Relaxed structures: amorphous SiO2/HfO2 with an oxide layer of 75% Ta and 25% Te

Each slab has the added oxide between SiO2 below and HfO2 above. Learned potentials melted, quenched and relaxed it. DFT then relaxed only its middle, for up to 12 steps.

A slab (Hf24O115Si24Ta6Te2), relaxed in r2SCAN:
171
Lattice="10.5 0 0 0 10.5 0 0 0 30" pbc="T T F"
O 9.453 3.037 5.341
O 6.88 1.986 5.351
O 0.9 5.006 5.444
O 8.8 5.603 5.565
O 7.811 8.13 5.586
O 8.746 0.333 5.724
O 3.539 5.602 5.742
O 6.226 5.941 5.844
Si 8.409 1.913 5.927
O 4.389 0.881 6.003
O 4.967 3.49 6.05
Si 9.922 4.499 5.961
O 1.839 7.519 5.955
Si 2.026 5.938 6.208
Si 7.684 6.596 6.188
Si 5.539 1.998 6.274
O 10.185 8.838 6.274
Si 8.664 9.329 6.334
O 2.057 10.131 6.255
Si 4.941 5.082 6.361
Si 1.22 8.806 6.698
Si 3.386 0.126 7.045
O 8.416 2.32 7.498
O 10.035 4.465 7.59
O 3.985 9.291 7.731
O 5.978 1.661 7.82
O 1.813 5.718 7.809
O 7.998 6.759 7.802
O 8.048 9.364 7.854
O 4.933 5.23 7.964
O 3.024 1.074 8.288
O 1.264 8.725 8.319
O 1.68 3.224 8.387
Si 0.859 4.606 8.504
O 5.887 7.891 8.513
Si 7.259 2.281 8.613
Si 7.469 8.053 8.654
Si 4.512 8.521 9.032
O 6.784 3.747 9.139
Si 2.824 2.401 9.182
Si 5.296 4.366 9.264
O 4.214 3.175 9.372
O 3.575 7.247 9.458
Si 0.904 9.064 9.814
O 7.817 1.51 9.894
O 9.844 9.432 9.931
O 0.395 4.915 10.031
O 7.739 8.089 10.241
O 4.761 9.309 10.45
O 5.166 5.381 10.516
O 1.711 10.287 10.454
O 2.273 2.205 10.701
Si 3.834 6.293 10.758
O 1.183 7.796 10.78
O 10.242 1.482 11.045
O 2.687 5.202 11.111
Si 8.772 9.005 11.068
Si 1.287 1.093 11.332
Si 8.642 1.361 11.267
Si 1.146 4.935 11.467
O 8.259 10.356 11.771
O 4.021 7.269 12.02
Si 4.702 8.769 12.021
O 9.489 8.087 12.182
Si 0.557 7.717 12.274
O 8.175 2.404 12.418
O 0.649 3.776 12.483
O 0.66 6.123 12.539
O 6.106 8.617 12.759
O 3.701 9.749 12.836
O 1.538 0.729 12.895
O 1.326 8.625 13.325
Si 2.276 9.931 13.576
Te 7.058 6.946 13.714
O 8.773 5.684 13.756
Ta 10.229 4.62 14.021
Te 8.138 1.8 14.318
O 8.063 8.362 14.465
O 6.742 2.889 14.768
O 9.551 3.004 14.788
O 0.961 5.302 15.162
O 2.518 10.061 15.163
O 6.376 6.391 15.368
O 5.823 9.588 15.449
O 9.465 10.173 15.819
O 3.875 7.665 15.875
Ta 7.689 9.515 15.978
Ta 4.117 9.509 16.205
O 7.31 0.985 16.435
O 4.481 1.349 16.373
O 2.98 4.024 16.388
O 5.552 4.287 16.466
O 0.699 8.132 16.492
Hf 4.14 5.787 16.649
O 9.175 5.79 16.574
Ta 5.938 2.409 16.737
O 1.198 1.166 16.818
Hf 0.541 6.24 16.987
Ta 0.431 9.896 17.139
Hf 7.334 5.524 17.226
O 7.658 8.153 17.194
Ta 2.08 2.765 17.419
O 7.651 3.642 17.769
O 2.549 6.139 17.858
O 4.137 9.505 18
O 0.606 3.658 18.084
O 5.462 6.245 18.085
O 9.53 9.685 18.497
O 5.621 2.498 18.632
O 1.521 9.694 18.644
O 0.282 6.467 18.951
O 2.802 2.601 19.088
O 6.491 9.924 19.055
O 7.821 6.356 19.172
Hf 7.815 8.516 19.212
O 9.238 1.757 19.558
Hf 7.608 2.86 19.698
Hf 2.357 6.308 19.882
Hf 4.826 9.527 20.032
Hf 0.261 2.852 20.122
O 3.946 7.594 20.077
O 3.869 4.923 20.178
Hf 5.503 6.14 20.151
Hf 0.288 9.639 20.224
Hf 4.55 2.538 20.35
O 9.107 4.174 20.359
Hf 9.591 6.11 20.45
O 3.94 0.717 20.473
O 9.222 8.19 20.599
O 1.008 1.024 20.731
O 6.434 4.385 20.69
O 1.144 4.757 20.725
O 6.394 7.997 20.698
O 6.489 1.529 20.751
O 1.367 7.993 20.764
O 10.473 2.794 22.348
O 10.472 6.297 22.348
O 5.224 2.799 22.356
O 5.224 6.299 22.355
O 5.225 9.801 22.355
O 10.474 9.799 22.352
O 2.504 2.8 22.543
O 7.753 2.801 22.549
O 2.503 6.298 22.548
O 2.505 9.798 22.546
O 7.754 9.803 22.55
O 7.753 6.302 22.555
Hf 1.389 1.048 22.829
Hf 6.639 1.052 22.839
Hf 1.391 4.547 22.83
Hf 6.641 4.551 22.84
Hf 1.391 8.048 22.831
Hf 6.642 8.053 22.838
Hf 3.975 2.799 23.939
Hf 9.229 2.799 23.936
Hf 3.977 6.298 23.94
Hf 9.231 6.299 23.939
Hf 3.977 9.798 23.938
Hf 9.228 9.801 23.938
O 0.027 1.05 24.308
O 5.274 1.049 24.315
O 0.027 4.547 24.305
O 5.275 4.55 24.314
O 0.027 8.044 24.307
O 5.275 8.048 24.311
O 2.832 1.051 24.355
O 8.083 1.052 24.363
O 2.832 4.548 24.36
O 8.085 4.55 24.366
O 2.833 8.049 24.361
O 8.085 8.055 24.365

A slab (Hf24O115Si24Ta6Te2), relaxed in r2SCAN:
171
Lattice="10.5 0 0 0 10.5 0 0 0 30" pbc="T T F"
O 8.882 0.385 5.031
O 0.942 1.291 5.125
O 6.196 0.616 5.344
O 3.593 0.827 5.258
O 0.524 9.231 5.254
O 0.556 6.672 5.486
Si 10.387 0.167 5.611
O 7.774 2.646 5.824
O 2.601 3.229 5.767
Si 7.65 1.052 5.877
Si 2.325 1.642 5.868
O 9.667 4.363 5.983
O 2.803 8.039 5.99
Si 1.197 8.036 6.107
Si 4.857 0.524 6.242
O 7.023 5.058 6.247
O 5.389 7.23 6.173
Si 8.195 3.984 6.604
O 4.294 5.002 6.578
Si 0.125 5.529 6.552
Si 5.708 5.776 6.835
Si 4.173 8.086 6.851
O 4.696 9.592 6.943
Si 2.924 4.26 6.982
O 10.269 0.291 7.222
O 1.544 5.079 7.212
O 7.701 0.554 7.429
O 2.305 1.253 7.471
O 4.858 1.587 7.5
O 9.619 6.216 7.646
O 0.794 8.129 7.704
O 8.791 8.791 8.126
Si 8.999 10.402 8.132
O 8.339 3.732 8.2
O 3.883 7.493 8.345
Si 3.509 1.893 8.377
O 3.242 3.494 8.387
O 5.988 5.991 8.423
Si 9.894 7.629 8.382
Si 4.893 6.757 9.348
O 9.485 0.344 9.591
Si 8.594 3.7 9.817
O 3.63 1.455 9.912
O 9.978 7.48 9.976
O 5.674 7.964 10.066
O 9.893 2.79 10.205
O 4.016 5.748 10.276
O 8.923 5.166 10.37
Si 10.219 1.277 10.686
O 7.33 3.137 10.7
O 1.3 1.106 10.973
Si 9.14 6.6 11.04
O 7.435 9.695 11.188
Si 2.893 1.071 11.303
Si 6.581 8.332 11.335
O 7.7 7.184 11.45
O 3.469 10.115 11.646
Si 3.254 6.054 11.683
O 2.99 7.655 11.676
O 1.858 5.25 12.021
O 9.479 0.808 12.053
Si 7.086 2.86 12.294
Si 8.064 0.103 12.373
O 10.068 6.587 12.351
O 5.463 8.523 12.516
Si 3.848 8.79 12.452
O 6.979 1.267 12.587
O 3.317 1.966 12.605
O 4.362 5.848 12.821
O 5.664 3.39 12.879
Si 0.754 5.814 13.122
O 8.283 3.483 13.182
O 7.276 5.852 13.65
O 8.251 9.595 13.655
O 1.652 6.78 14.039
O 3.329 8.921 13.988
Ta 4.422 2.442 14.128
O 10.402 4.897 14.182
Ta 5.511 5.516 14.283
O 0.443 9.327 14.54
Ta 8.497 4.716 14.65
O 4.019 4.112 14.781
O 5.665 1.369 15.099
Ta 1.913 8.369 15.111
O 6.484 4.17 15.342
O 3.049 1.697 15.439
O 5.361 6.963 15.368
Te 9.101 9.594 15.351
O 9.109 0.906 15.561
O 8.672 3.393 16.025
O 8.045 5.993 16.213
O 7.003 9.388 16.291
O 2.444 9.536 16.499
O 1.486 7.038 16.6
Te 2.107 5.251 16.778
Hf 6.406 0.731 16.858
Ta 2.688 0.861 17.015
Hf 6.816 7.473 17.011
O 0.88 1.152 17.199
O 0.685 4.2 17.244
Hf 9.793 2.383 17.373
Hf 6.99 4.261 17.355
O 4.56 0.12 17.583
O 5.884 2.571 17.552
O 5.712 5.807 17.575
O 8.313 1.065 17.974
O 8.272 7.721 18.328
O 8.624 3.896 18.432
O 3.055 2.276 18.453
O 2.78 5.709 18.58
O 5.485 7.952 18.701
O 2.507 9.628 19.225
O 6.2 0.574 19.38
Hf 5.032 2.439 19.414
O 10.464 2.424 19.411
O 5.933 4.242 19.398
Hf 4.825 5.965 19.365
Hf 4.621 9.608 19.416
O 10.335 5.936 19.616
O 10.053 9.664 19.816
Hf 8.342 0.531 19.933
Hf 9.088 7.576 20.088
Hf 9.42 4.146 20.224
Hf 1.925 2.462 20.283
O 3.803 0.95 20.398
O 3.6 4.015 20.372
Hf 1.721 6.003 20.43
O 3.563 7.383 20.381
O 7.892 2.402 20.626
O 7.913 5.935 20.619
O 7.626 9.243 20.59
Ta 1.297 9.577 20.621
O 0.983 4.162 20.932
O 0.816 7.726 20.996
O 1.179 0.837 21.191
O 5.37 2.441 21.636
O 5.316 5.926 21.558
O 5.19 9.415 21.563
O 8.693 0.567 22.166
O 8.759 4.152 22.203
O 8.746 7.701 22.221
O 2.775 9.373 22.226
Hf 4.356 0.715 22.331
O 2.926 2.454 22.317
Hf 4.337 4.157 22.31
O 2.845 5.885 22.291
Hf 4.301 7.649 22.29
Hf 7.236 2.412 22.554
Hf 7.235 5.916 22.553
Hf 7.236 9.413 22.557
O 6.345 0.663 23.179
O 0.321 2.404 23.21
O 6.347 4.164 23.172
O 0.32 5.909 23.213
O 6.345 7.663 23.18
O 0.319 9.407 23.221
Hf 9.757 0.661 23.926
Hf 9.759 4.162 23.913
Hf 9.758 7.662 23.922
O 3.398 0.659 24.099
Hf 2.071 2.409 24.146
O 3.4 4.163 24.098
Hf 2.072 5.91 24.148
O 3.402 7.662 24.11
Hf 2.072 9.407 24.152
O 8.543 2.411 24.273
O 8.541 5.906 24.269
O 8.541 9.407 24.279
O 1.032 0.662 24.995
O 1.032 4.157 24.986
O 1.031 7.656 24.994

A slab (Hf24O115Si24Ta6Te2), relaxed in r2SCAN:
171
Lattice="10.5 0 0 0 10.5 0 0 0 30" pbc="T T F"
O 8.595 2.858 5.235
O 0.786 3.398 5.411
O 10.207 0.818 5.5
O 5.875 2.416 5.557
O 2.65 5.409 5.574
O 3.262 2.797 5.71
Si 10.053 2.413 5.838
O 3.583 8.041 5.784
O 1.741 9.798 5.776
O 4.184 0.282 5.996
Si 7.246 3.088 6.136
Si 2.167 3.931 6.115
Si 4.482 1.883 6.241
O 9.866 8.601 6.194
O 5.073 6.066 6.348
Si 0.245 10.005 6.31
O 7.181 4.684 6.419
Si 3.532 6.531 6.388
O 7.477 7.368 6.385
Si 3.209 9.513 6.371
Si 6.567 6.095 6.922
Si 8.673 8.107 7.218
O 10.048 2.59 7.448
O 7.49 2.323 7.546
O 2.063 4.099 7.749
O 4.572 2.184 7.83
O 2.935 6.519 7.908
O 0.291 10.341 7.9
O 3.147 9.309 7.973
O 8.343 9.506 8.012
Si 8.811 2.454 8.468
O 6.499 6.269 8.543
O 8.938 7.068 8.487
Si 2.335 5.307 8.82
Si 9.527 10.202 8.91
Si 4.87 1.684 9.329
O 8.989 1.147 9.363
O 8.97 3.745 9.408
O 4.796 0.094 9.46
Si 7.692 6.753 9.542
Si 3.599 9.507 9.522
O 3.631 4.865 9.721
O 1.145 5.546 9.867
O 6.279 2.225 9.954
O 4.294 8.151 10.026
O 3.679 2.274 10.249
O 9.708 9.463 10.325
O 6.83 7.717 10.511
O 8.405 5.873 10.669
O 2.473 9.869 10.667
Si 3.757 3.75 10.895
Si 8.928 4.389 10.878
Si 5.365 7.866 11.194
Si 1.277 5.079 11.444
Si 6.441 2.815 11.47
O 5.21 3.882 11.616
O 7.855 3.556 11.731
O 2.388 3.932 11.747
O 10.306 4.455 11.75
Si 9.696 9.86 11.909
O 9.882 0.993 12.139
O 4.603 6.69 12.071
O 5.687 9.1 12.205
O 1.822 6.353 12.262
Si 2.085 9.664 12.266
O 0.549 9.162 12.431
O 6.512 1.608 12.536
O 8.341 9.392 12.638
Si 3.208 6.936 12.899
O 3.011 8.529 12.943
O 2.259 0.469 13.191
Si 6.886 9.075 13.293
O 4.113 2.197 13.353
Te 9.733 1.992 13.779
O 0.968 2.692 14.038
O 6.928 7.609 13.999
Ta 5.688 1.695 14.291
O 3.305 6.324 14.392
O 6.453 10.176 14.426
Ta 2.655 1.782 14.526
O 6.217 3.419 14.745
O 9.933 0.538 14.882
O 3.195 3.687 15.375
O 9.081 7.615 15.546
O 4.3 1.17 15.624
O 8.08 5.138 15.571
O 7.209 1.508 15.688
Ta 7.267 6.883 15.74
O 5.511 5.808 15.92
O 1.88 0.77 15.986
Te 3.674 5.378 15.981
Ta 7.604 3.43 16.23
O 9.281 2.619 16.548
O 6.327 8.481 16.5
Ta 6.96 10.25 16.529
Hf 10.41 0.908 16.93
O 8.689 9.925 16.961
Ta 9.889 7.828 17.259
O 0.609 6.477 17.47
O 0.548 9.361 17.534
O 8.007 6.973 17.674
Hf 3.113 0.988 17.786
O 1.223 2.196 17.789
O 6.717 3.636 17.786
O 6.386 0.619 18.068
O 4.095 9.899 18.349
O 4.187 2.425 18.512
O 9.822 0.758 19.103
O 9.786 7.752 19.27
Hf 6.062 2.416 19.383
O 10.444 4.223 19.391
O 1.951 0.499 19.508
O 5.569 7.663 19.532
Hf 0.792 6.112 19.593
Hf 7.582 7.32 19.625
Hf 0.648 9.51 19.712
Hf 5.618 9.742 19.65
Hf 0.773 2.315 19.752
O 2.724 5.645 19.782
O 7.971 2.693 20.04
O 7.665 9.285 20.035
O 1.859 7.976 20.184
O 7.623 5.582 20.446
O 6.442 0.834 20.59
Hf 8.523 0.709 20.819
Hf 3.774 7.548 20.825
O 2.155 2.947 20.905
Hf 8.983 4.256 20.899
O 5.167 3.064 21.026
Hf 3.595 4.201 20.957
O 10.321 5.853 21.321
O 4.583 9.325 21.287
O 10.076 9.824 21.301
O 9.97 2.338 21.367
O 4.686 5.928 21.43
O 3.558 0.727 23.002
O 8.809 0.733 22.996
O 3.555 4.23 23
O 8.803 4.232 22.997
O 3.557 7.73 23.003
O 8.806 7.724 23
O 0.834 0.725 23.198
O 6.086 0.727 23.189
O 0.832 4.227 23.203
O 6.082 4.227 23.19
O 0.834 7.721 23.201
O 6.084 7.727 23.191
Hf 4.968 2.476 23.481
Hf 10.22 2.476 23.484
Hf 4.968 5.977 23.48
Hf 10.218 5.974 23.49
Hf 4.968 9.477 23.484
Hf 10.221 9.474 23.483
Hf 2.305 0.724 24.588
Hf 7.555 0.727 24.58
Hf 2.306 4.224 24.589
Hf 7.552 4.226 24.581
Hf 2.306 7.723 24.59
Hf 7.553 7.725 24.582
O 1.157 2.475 25.014
O 3.599 2.476 24.954
O 6.405 2.476 25.007
O 8.847 2.479 24.953
O 1.159 5.974 25.021
O 3.602 5.977 24.957
O 6.406 5.977 25.006
O 8.847 5.976 24.961
O 1.157 9.473 25.013
O 3.599 9.479 24.96
O 6.407 9.477 25.008
O 8.847 9.479 24.95

A slab (Hf24O115Si24Ta6Te2), relaxed in r2SCAN:
171
Lattice="10.5 0 0 0 10.5 0 0 0 30" pbc="T T F"
O 2.804 2.815 5.4
O 8.186 3.61 5.381
O 5.684 2.677 5.548
O 4.209 0.537 5.611
O 9.304 6.249 5.638
O 0.268 4.088 5.721
O 7.726 0.898 5.765
O 0.856 7.983 5.823
Si 4.201 2.12 5.973
O 6.186 9.282 6.044
Si 7.235 2.443 6.056
Si 9.264 4.665 6.055
O 3.549 8.567 6.131
O 8.827 8.846 6.064
Si 1.425 3.113 6.292
Si 9.853 7.605 6.374
Si 4.667 9.713 6.432
Si 7.643 9.903 6.457
O 0.707 1.694 6.686
Si 2.077 8.446 6.806
O 7.24 6.915 7.198
O 1.689 9.894 7.411
O 4.124 2.274 7.579
O 8.797 4.752 7.609
O 7.365 2.613 7.678
O 1.978 3.761 7.677
Si 0.971 0.713 7.968
O 2.145 7.383 8.039
O 10.065 7.369 8
O 4.688 10.034 8.02
O 7.71 10.076 8.068
Si 2.926 2.761 8.546
Si 7.881 3.848 8.596
Si 6.723 6.526 8.58
O 10.11 0.345 8.731
O 1.993 1.491 8.976
O 6.684 4.884 9.036
Si 0.854 7.152 9.004
O 5.344 7.405 8.951
Si 8.604 0.103 9.258
Si 4.895 8.923 9.264
O 8.917 3.449 9.786
O 3.575 3.541 9.802
O 0.841 5.712 9.778
O 7.711 7.038 9.882
O 7.731 1.215 10.066
O 0.644 8.211 10.269
O 3.585 8.694 10.263
O 5.948 9.582 10.349
O 8.851 9.53 10.435
O 5.528 2.328 11.15
Si 9.407 2.937 11.227
Si 4.045 2.98 11.241
Ta 8.631 7.866 11.199
O 0.01 1.749 11.272
Si 0.468 5.425 11.339
Si 6.962 1.647 11.429
O 2.877 1.929 11.592
O 9.706 6.368 11.698
O 1.468 10.334 11.698
Si 3.659 8.167 11.802
Si 0.926 8.846 11.762
O 10.32 4.066 11.899
Si 1.421 1.396 12.016
O 4.19 6.651 12.021
Si 6.113 9.488 11.962
O 8.06 2.647 12.111
O 1.836 5.44 12.172
O 7.168 8.289 12.345
O 6.722 0.401 12.444
O 4.103 4.111 12.393
O 2.183 8.106 12.452
O 10.075 8.612 12.638
O 4.676 9.15 12.628
Si 3.336 5.488 12.772
O 1.45 1.74 13.627
Te 7.415 5.67 13.652
O 3.112 5.663 14.385
O 5.717 5.865 14.362
O 0.19 10.1 14.537
O 8.03 4.193 14.646
O 0.348 6.433 14.571
O 8.223 7.013 14.635
Hf 9.873 8.27 14.822
Ta 1.627 0.524 15.105
O 2.691 9.432 15.142
Te 0.994 4.859 15.218
O 5.962 10.138 15.553
O 3.622 1.089 15.723
O 8.499 9.464 15.744
Hf 4.534 5.78 15.973
O 3.965 3.801 16.057
Ta 4.31 9.587 16.181
O 4.507 7.764 16.268
O 8.724 1.715 16.549
Hf 8.036 3.584 16.53
Ta 7.521 0.229 16.598
O 6.301 2.057 16.576
O 10.045 4.458 16.602
O 0.392 8.288 16.551
O 1.054 1.1 16.786
O 6.351 4.937 16.779
O 1.925 5.406 16.8
Ta 4.418 2.318 16.937
O 4.373 10.237 17.961
O 2.814 2.17 18.174
O 4.39 5.999 18.188
O 7.394 9.973 18.307
Hf 0.731 5.06 18.416
O 9.819 6.562 18.378
Hf 0.412 8.427 18.417
O 9.997 10.35 18.501
O 7.951 4.009 18.617
Ta 1.008 1.195 18.742
O 5.056 3.128 18.66
O 0.162 2.985 18.765
Hf 6.034 4.936 18.759
O 1.892 9.793 18.907
O 1.706 6.987 19.124
O 6.916 6.502 19.63
O 2.268 4.591 19.714
Hf 3.445 6.433 19.902
Hf 3.63 10.178 19.91
Hf 8.541 10.365 19.934
O 7.609 1.573 20.024
Hf 3.525 2.962 20.001
Hf 8.979 2.967 20.024
Hf 8.756 6.561 20.044
O 2.161 1.339 20.31
O 9.581 8.405 20.327
O 4.266 8.304 20.4
O 10.077 1.242 20.488
O 4.696 1.261 20.535
O 4.742 4.819 20.526
O 9.838 4.873 20.483
O 3.458 3.063 22.137
O 8.709 3.071 22.14
O 3.464 6.569 22.136
O 8.712 6.568 22.141
O 3.462 10.075 22.14
O 8.713 10.068 22.14
O 0.737 3.069 22.336
O 5.987 3.067 22.334
O 0.74 6.567 22.33
O 5.99 6.569 22.337
O 0.739 10.068 22.338
O 5.991 10.069 22.331
Hf 4.872 1.317 22.624
Hf 10.125 1.318 22.624
Hf 4.876 4.818 22.619
Hf 10.123 4.818 22.624
Hf 4.877 8.32 22.622
Hf 10.125 8.317 22.624
Hf 2.211 3.067 23.723
Hf 7.458 3.067 23.724
Hf 2.211 6.566 23.719
Hf 7.462 6.567 23.727
Hf 2.211 10.068 23.725
Hf 7.46 10.068 23.724
O 3.504 1.319 24.099
O 8.752 1.32 24.095
O 1.064 4.821 24.149
O 3.506 4.817 24.09
O 6.313 4.818 24.148
O 8.755 4.82 24.099
O 3.505 8.32 24.091
O 8.755 8.318 24.097
O 1.062 1.319 24.151
O 6.311 1.317 24.15
O 1.064 8.315 24.15
O 6.314 8.321 24.152

A slab (Hf24O115Si24Ta6Te2), relaxed in r2SCAN:
171
Lattice="10.5 0 0 0 10.5 0 0 0 30" pbc="T T F"
O 7.322 1.73 5.398
O 6.641 9.567 5.478
O 9.236 10.458 5.507
O 0.609 8.67 5.623
O 7.77 4.581 5.716
O 7.495 7.1 5.664
O 1.306 0.767 5.867
O 10.034 6.24 5.93
Si 7.697 0.242 5.951
O 2.22 6.694 6.124
O 4.83 7.526 6.066
Si 6.352 8.117 6.21
Si 0.179 10.134 6.162
O 3.028 2.708 6.337
Si 7.357 3.101 6.305
Si 8.454 5.959 6.306
O 4.219 4.967 6.426
Si 0.727 7.261 6.424
Si 3.73 6.478 6.69
O 5.844 3.1 6.922
Si 1.938 1.7 7.039
Si 4.263 3.494 7.093
O 8.655 2.882 7.233
O 7.672 0.173 7.585
O 0.671 2.4 7.84
O 6.643 8.289 7.793
O 0.143 10.117 7.792
O 8.443 6.073 7.94
O 0.541 7.594 8.024
O 2.887 0.908 8.125
O 3.634 6.554 8.288
Si 9.725 2.888 8.421
Si 7.491 9.409 8.594
O 3.903 3.24 8.685
Si 0.024 8.908 8.872
O 10.012 4.357 9.056
O 8.926 8.801 9.108
Si 3.691 1.725 9.213
O 5.119 1.03 9.294
Si 8.79 5.368 9.422
O 9.062 2.02 9.634
Si 3.657 6.65 9.9
O 7.691 4.254 10.05
O 6.842 9.803 10.011
O 1.005 9.275 10.058
O 2.805 1.646 10.539
O 4.754 5.601 10.531
O 2.183 6.186 10.454
O 4.043 8.115 10.511
Si 5.935 0.501 10.563
Si 8.046 2.769 10.679
O 9.163 6.379 10.658
O 6.816 1.777 11.049
O 1.707 3.759 11.616
O 4.891 10.401 11.644
Si 0.939 9.449 11.657
Si 2.829 2.605 11.818
Si 1.875 5.367 11.834
O 4.306 3.299 11.889
Si 4.015 9.029 11.873
Si 4.631 4.894 11.987
O 0.319 0.398 12.057
O 8.853 2.868 12.093
O 10.386 8.333 12.126
Si 9.752 6.841 12.15
O 2.446 9.328 12.206
O 0.511 5.86 12.499
O 3.28 5.533 12.69
O 5.963 5.065 12.867
Ta 9.813 1.591 13.113
O 2.527 1.672 13.084
O 4.641 8.365 13.194
O 8.716 6.862 13.379
O 8.714 0.534 14.033
O 0.161 2.568 14.402
Si 6.322 4.941 14.451
Te 3.558 1.623 14.746
O 5.679 3.506 14.949
O 7.863 4.97 14.877
O 2.545 6.986 15.011
Hf 4.369 7.659 15.012
O 5.634 6.181 15.221
O 2.59 0.107 15.347
O 2.526 3.059 15.324
Ta 8.615 6.785 15.365
O 6.717 0.955 15.582
O 10.359 7.197 15.591
O 7.839 8.459 15.729
O 10.378 10.035 15.941
Hf 8.389 10.38 16.073
Ta 0.674 2.972 16.245
O 0.74 4.845 16.206
Te 6.346 2.535 16.486
Ta 1.539 6.59 16.546
O 4.574 8.733 16.59
O 9.5 2.033 16.673
O 4.579 1.923 16.83
Ta 1.422 10.238 16.907
O 1.615 1.687 17.205
O 8.607 5.933 17.214
O 1.827 8.421 17.242
O 3.061 5.989 17.492
O 8.112 0.238 18.055
O 0.248 3.567 18.442
O 0.414 6.456 18.384
O 2.953 10.461 18.454
O 0.317 0.024 18.581
O 5.547 3.564 18.579
Hf 4.307 8.827 18.552
O 5.457 0.004 18.677
O 3.024 3.437 18.736
O 8.316 3.471 18.692
Ta 9.404 5.137 18.723
O 5.265 6.945 18.701
Hf 9.407 1.673 18.794
Hf 4.094 1.704 18.936
Hf 4.154 5.133 18.95
O 2.706 8.432 19.875
O 7.852 8.603 19.865
O 7.984 5.535 19.956
Hf 6.919 10.331 20.024
Hf 1.534 3.432 20.113
Hf 6.82 3.445 20.135
Hf 1.321 6.999 20.146
Hf 1.561 10.29 20.128
Hf 6.65 7.09 20.163
O 7.918 1.607 20.252
O 2.636 5.379 20.261
O 2.616 1.603 20.358
O 0.116 1.805 20.516
O 5.376 1.871 20.542
O 0.045 5.154 20.534
O 5.469 5.157 20.613
O 0.273 8.697 20.648
O 5.38 8.773 20.566
O 1.303 3.467 22.233
O 6.551 3.472 22.226
O 1.305 6.973 22.232
O 6.553 6.969 22.224
O 1.304 10.469 22.236
O 6.554 10.47 22.226
O 4.022 3.47 22.418
O 9.277 3.471 22.426
O 4.027 6.971 22.426
O 9.275 6.973 22.42
O 4.026 10.473 22.419
O 9.279 10.47 22.426
Hf 5.142 1.722 22.705
Hf 10.394 1.721 22.718
Hf 5.14 5.22 22.707
Hf 10.39 5.223 22.711
Hf 5.143 8.722 22.706
Hf 10.394 8.721 22.717
Hf 2.556 3.469 23.816
Hf 7.803 3.47 23.812
Hf 2.556 6.97 23.816
Hf 7.803 6.97 23.811
Hf 2.561 10.47 23.817
Hf 7.806 10.469 23.812
O 1.262 1.722 24.194
O 3.706 1.721 24.235
O 6.51 1.723 24.179
O 8.951 1.72 24.239
O 1.258 5.225 24.184
O 3.7 5.216 24.236
O 6.506 5.221 24.183
O 8.948 5.223 24.235
O 1.264 8.72 24.191
O 3.706 8.724 24.235
O 6.51 8.721 24.18
O 8.952 8.718 24.239
